Relaxed crystal structures

Co2(TeO3)F2 (Pnma), relaxed in r2SCAN+U:
{"group": "Pnma", "cell": {"a": 7.444, "b": 10.227, "c": 5.291}, "sites": [["Co", "8d", 0.0866, 0.0666, 0.2422], ["Te", "4c", 0.3013, 0.25, 0.6817], ["O", "4c", 0.1467, 0.25, 0.3935], ["O", "8d", 0.0407, 0.6166, 0.0842], ["F", "8d", 0.1619, 0.5419, 0.5752]]}

Co3O2F4 (P21/c), relaxed in r2SCAN+U:
{"group": "P2_1/c", "cell": {"a": 4.547, "b": 4.616, "c": 10.301, "beta": 115.88}, "sites": [["Co", "2a", 0, 0, 0], ["Co", "4e", 0.2872, 0.0374, 0.3265], ["O", "4e", 0.033, 0.1831, 0.8336], ["F", "4e", 0.3029, 0.6865, -0.0004], ["F", "4e", 0.3832, 0.2262, 0.1692]]}

CoOF (P21), relaxed in r2SCAN+U:
{"group": "P2_1", "cell": {"a": 4.515, "b": 4.478, "c": 10.333, "beta": 117.81}, "sites": [["Co", "2a", 0.0415, 0.97, 0.7507], ["Co", "2a", 0.2928, 0.0268, 0.0804], ["Co", "2a", 0.7001, 0.9757, 0.414], ["O", "2a", 0.033, 0.1865, 0.5838], ["O", "2a", 0.9846, 0.8226, 0.9189], ["O", "2a", 0.3393, 0.6999, 0.7558], ["F", "2a", 0.7254, 0.291, 0.7443], ["F", "2a", 0.3836, 0.2294, 0.9109], ["F", "2a", 0.638, 0.7767, 0.5831]]}
